Relaxed structures: Im-3m Li(110) on Fm-3m Co2MnAl(110)

8 cells of Li(110) on 3 of Co2MnAl(110), with [001] along [1-1-2]; the film is strained by −0.5% and −0.5% in the plane and +0.3% along its normal. The learned potential PET-MAD placed the film on the substrate, for up to three pairs of terminations. DFT then relaxed up to 6 Å on each side of the interface, with the rest of the substrate held and the rest of the film rigid, and the same atoms of each slab alone.

The interface (Al18Co36Li40Mn18), relaxed in r2SCAN+rVV10:
112
Lattice="3.992 5.6456 0 -7.984 5.6456 0 0 0 35.84" pbc="T T F"
Co 0 1.411 6.904
Mn -1.996 2.823 6.904
Mn 1.996 2.823 6.904
Co -3.992 4.234 6.904
Co 0 4.234 6.904
Al -5.988 5.646 6.904
Al -1.996 5.646 6.904
Al 1.996 5.646 6.904
Co -3.992 7.057 6.904
Co 0 7.057 6.904
Mn -1.996 8.468 6.904
Co -3.992 9.88 6.904
Mn 0 0 8.9
Co -1.996 1.411 8.9
Al -3.992 2.823 8.9
Al 0 2.823 8.9
Co -5.988 4.234 8.9
Co -1.996 4.234 8.9
Co 1.996 4.234 8.9
Mn -3.992 5.646 8.9
Mn 0 5.646 8.9
Co -5.988 7.057 8.9
Co -1.996 7.057 8.9
Al -3.992 8.468 8.9
Co 0 1.411 10.896
Mn -1.996 2.823 10.896
Mn 1.996 2.823 10.896
Co -3.992 4.234 10.896
Co 0 4.234 10.896
Al -5.988 5.646 10.896
Al -1.996 5.646 10.896
Al 1.996 5.646 10.896
Co -3.992 7.057 10.896
Co 0 7.057 10.896
Mn -1.996 8.468 10.896
Co -3.992 9.88 10.896
Mn -0.002 0.005 12.889
Al -3.991 2.828 12.887
Al -0.003 2.818 12.889
Co -5.989 4.243 12.9
Co -1.994 4.236 12.906
Co 1.995 4.239 12.896
Mn -3.991 5.641 12.89
Mn -0.001 5.645 12.891
Co -5.988 7.049 12.902
Co -1.997 7.05 12.895
Co 1.993 7.055 12.905
Al -3.993 8.468 12.88
Co -0.005 1.411 14.901
Mn -1.996 2.821 14.925
Mn 1.988 2.823 14.878
Co -3.988 4.233 14.901
Co -0.005 4.223 14.889
Al -5.987 5.644 14.918
Al 1.999 5.635 14.885
Al -2.002 5.654 14.89
Co -4 7.062 14.875
Co 0.002 7.068 14.883
Mn -1.992 8.467 14.873
Co -3.986 9.878 14.872
Mn -0.012 5.656 16.837
Al -4 8.481 16.823
Al -3.905 2.819 16.887
Al -0.086 2.822 16.894
Co -1.998 4.304 16.925
Mn -7.929 5.61 16.875
Mn -4.042 5.68 16.877
Co 2 6.967 16.919
Co -6.006 7.185 16.946
Co -1.971 9.737 16.935
Co 1.954 4.168 17.029
Co -1.982 7.126 17.029
Li 0.495 4.403 19.24
Li -3.643 7.168 19.226
Li -4.508 9.971 19.226
Li -1.619 1.543 19.301
Li -2.533 4.415 19.298
Li -5.502 4.48 19.282
Li -0.653 7.124 19.257
Li -6.646 7.16 19.295
Li -5.683 8.685 21.828
Li -2.699 8.695 21.831
Li -3.697 3.048 21.867
Li -0.704 3.059 21.866
Li -7.71 5.846 21.881
Li -4.716 5.89 21.904
Li -1.731 5.87 21.88
Li 1.26 5.87 21.877
Li -1.739 1.65 24.421
Li -5.731 4.473 24.421
Li -2.737 4.473 24.421
Li 0.257 4.473 24.421
Li -6.729 7.296 24.421
Li -3.735 7.296 24.421
Li -0.741 7.296 24.421
Li -4.733 10.119 24.421
Li -3.73 3.065 26.841
Li -0.736 3.065 26.841
Li -7.722 5.888 26.841
Li -4.728 5.888 26.841
Li -1.734 5.888 26.841
Li 1.26 5.888 26.841
Li -5.726 8.711 26.841
Li -2.732 8.711 26.841
Li -1.748 1.668 29.207
Li -5.74 4.49 29.207
Li -2.746 4.49 29.207
Li 0.248 4.49 29.207
Li -6.738 7.313 29.207
Li -3.744 7.313 29.207
Li -0.75 7.313 29.207
Li -4.742 10.136 29.207

The strained slab of Im-3m Li(110) alone (Li40), relaxed in r2SCAN+rVV10:
40
Lattice="3.992 5.6456 0 -7.984 5.6456 0 0 0 23.04" pbc="T T F"
Li -1.761 1.643 6.737
Li -5.753 4.465 6.737
Li -2.759 4.465 6.737
Li 0.235 4.465 6.737
Li -6.751 7.288 6.737
Li -3.757 7.288 6.737
Li -0.763 7.288 6.737
Li -4.755 10.111 6.737
Li -3.745 3.041 9.101
Li -0.751 3.041 9.101
Li -7.737 5.864 9.101
Li -4.743 5.864 9.101
Li -1.749 5.864 9.101
Li 1.246 5.864 9.101
Li -5.741 8.686 9.101
Li -2.747 8.686 9.101
Li -1.751 1.624 11.517
Li -5.743 4.447 11.517
Li -2.749 4.446 11.517
Li 0.245 4.446 11.517
Li -6.741 7.269 11.517
Li -3.747 7.269 11.517
Li -0.753 7.269 11.517
Li -4.745 10.092 11.517
Li -3.742 3.038 13.937
Li -0.748 3.038 13.937
Li -7.734 5.861 13.937
Li -4.74 5.861 13.937
Li -1.746 5.861 13.937
Li 1.248 5.861 13.937
Li -5.738 8.684 13.937
Li -2.744 8.684 13.937
Li -1.76 1.641 16.303
Li -5.752 4.464 16.303
Li -2.758 4.464 16.303
Li 0.236 4.464 16.303
Li -6.75 7.287 16.303
Li -3.756 7.287 16.303
Li -0.762 7.287 16.303
Li -4.754 10.109 16.303
